Relaxed structures: KAuH3

In KAuH3, one Au atom in 8 (4-fold site) was replaced by Cu or Zn. All runs used one cell of 40 atoms, in which the atoms and the lattice relaxed.

KAuH3 (I4/mmm), relaxed in PBEsol (our DFT code):
{"group": "I4/mmm", "cell": {"a": 5.634, "c": 8.383}, "sites": [["Au", "2a", 0, 0, 0], ["Au", "2b", 0, 0, 0.5], ["H", "4e", 0, 0, 0.1994], ["H", "8h", 0.212, 0.212, 0.5], ["K", "4d", 0, 0.5, 0.25]]}

KAuH3 (I4/mmm), relaxed in SG4 (VASP):
{"group": "I4/mmm", "cell": {"a": 5.641, "c": 8.404}, "sites": [["Au", "2a", 0, 0, 0], ["Au", "2b", 0, 0, 0.5], ["H", "4e", 0, 0, 0.1988], ["H", "8h", 0.2115, 0.2115, 0.5], ["K", "4d", 0, 0.5, 0.25]]}

KAuH3 (I4/mmm), relaxed in HISS (our DFT code):
{"group": "I4/mmm", "cell": {"a": 5.916, "c": 8.545}, "sites": [["Au", "2a", 0, 0, 0], ["Au", "2b", 0, 0, 0.5], ["H", "4e", 0, 0, 0.1935], ["H", "8h", 0.1958, 0.1958, 0.5], ["K", "4d", 0, 0.5, 0.25]]}

Cu substituting for Au (4-fold site) in KAuH3 (I4/mmm), 1 in 8, relaxed in PBEsol (our DFT code):
{"group": "I4/mmm", "cell": {"a": 7.948, "c": 16.555}, "sites": [["Au", "2a", 0, 0, 0], ["Au", "4c", 0, 0.5, 0], ["Au", "4d", 0, 0.5, 0.25], ["Au", "4e", 0, 0, 0.2528], ["Cu", "2b", 0, 0, 0.5], ["H", "4e", 0, 0, 0.152], ["H", "4e", 0, 0, 0.3543], ["H", "8g", 0, 0.5, 0.1009], ["H", "8i", 0, 0.2126, 0], ["H", "8j", 0, 0.196, 0.5], ["H", "16n", 0, 0.2873, 0.2502], ["K", "16m", 0.2489, 0.2489, 0.3763]]}

Cu substituting for Au (4-fold site) in KAuH3 (I4/mmm), 1 in 8, relaxed in SG4 (VASP):
{"group": "I4/mmm", "cell": {"a": 7.953, "c": 16.596}, "sites": [["Au", "2a", 0, 0, 0], ["Au", "4c", 0, 0.5, 0], ["Au", "4d", 0, 0.5, 0.25], ["Au", "4e", 0, 0, 0.2528], ["Cu", "2b", 0, 0, 0.5], ["H", "4e", 0, 0, 0.1523], ["H", "4e", 0, 0, 0.3539], ["H", "8g", 0, 0.5, 0.1006], ["H", "8i", 0, 0.2122, 0], ["H", "8j", 0, 0.1965, 0.5], ["H", "16n", 0, 0.2878, 0.2502], ["K", "16m", 0.2489, 0.2489, 0.3763]]}

Cu substituting for Au (4-fold site) in KAuH3 (I4/mmm), 1 in 8, relaxed in r2SCAN (our DFT code):
{"group": "I4/mmm", "cell": {"a": 8.209, "c": 16.729}, "sites": [["Au", "2a", 0, 0, 0], ["Au", "4c", 0, 0.5, 0], ["Au", "4d", 0, 0.5, 0.25], ["Au", "4e", 0, 0, 0.2542], ["Cu", "2b", 0, 0, 0.5], ["H", "4e", 0, 0, 0.1552], ["H", "4e", 0, 0, 0.3537], ["H", "8g", 0, 0.5, 0.0989], ["H", "8i", 0, 0.2019, 0], ["H", "8j", 0, 0.1853, 0.5], ["H", "16n", 0, 0.298, 0.2502], ["K", "16m", 0.2489, 0.2489, 0.3762]]}

Cu substituting for Au (4-fold site) in KAuH3 (I4/mmm), 1 in 8, relaxed in HISS (our DFT code):
{"group": "I4/mmm", "cell": {"a": 8.344, "c": 16.901}, "sites": [["Au", "2a", 0, 0, 0], ["Au", "4c", 0, 0.5, 0], ["Au", "4d", 0, 0.5, 0.25], ["Au", "4e", 0, 0, 0.2536], ["Cu", "2b", 0, 0, 0.5], ["H", "4e", 0, 0, 0.1558], ["H", "4e", 0, 0, 0.3516], ["H", "8g", 0, 0.5, 0.0977], ["H", "8i", 0, 0.1963, 0], ["H", "8j", 0, 0.1806, 0.5], ["H", "16n", 0, 0.3036, 0.2501], ["K", "16m", 0.2488, 0.2488, 0.3761]]}

Zn substituting for Au (4-fold site) in KAuH3 (I4/mmm), 1 in 8, spin-polarized, relaxed in PBEsol (VASP):
40
Lattice="5.7401 -5.7401 0 -5.5809 -5.5809 0 0.0796 -5.6605 -8.1677" pbc="T T T"
H 1.837 -13.001 -8.135
H -3.915 -9.647 -8.118
H -1.529 -9.635 -8.135
Au -2.717 -8.448 -8.106
H -1.518 -7.25 -8.116
Au 0.075 -5.656 -8.069
H 0.154 -11.318 -6.591
H 0.076 -5.655 -6.382
K 0.172 -14.14 -6.099
K -2.668 -11.299 -6.099
K 2.978 -11.339 -6.097
K 0.133 -8.494 -6.097
H 2.943 -8.529 -5.752
H -2.718 -8.45 -5.78
H -1.057 -12.529 -4.078
H 1.342 -12.508 -4.078
Au 0.153 -11.319 -4.078
H -1.036 -10.13 -4.078
H 1.363 -10.109 -4.078
H -3.99 -9.722 -4.078
Au 2.943 -8.529 -4.078
Au -2.717 -8.449 -4.078
H -1.448 -7.18 -4.077
H 1.211 -6.795 -4.078
Zn 0.084 -5.648 -4.078
H -1.064 -4.521 -4.078
H -2.719 -8.45 -2.375
H 2.943 -8.528 -2.405
K 0.133 -8.494 -2.059
K 2.913 -5.719 -2.057
K -2.762 -5.599 -2.059
K 0.013 -2.819 -2.057
H 0.076 -5.656 -1.774
H 0.154 -11.318 -1.565
Au 0.075 -5.656 -0.088
H -1.53 -9.635 -0.02
Au -2.717 -8.448 -0.049
H -3.904 -7.261 -0.02
H -1.518 -7.25 -0.04
H 1.666 -4.066 -0.038
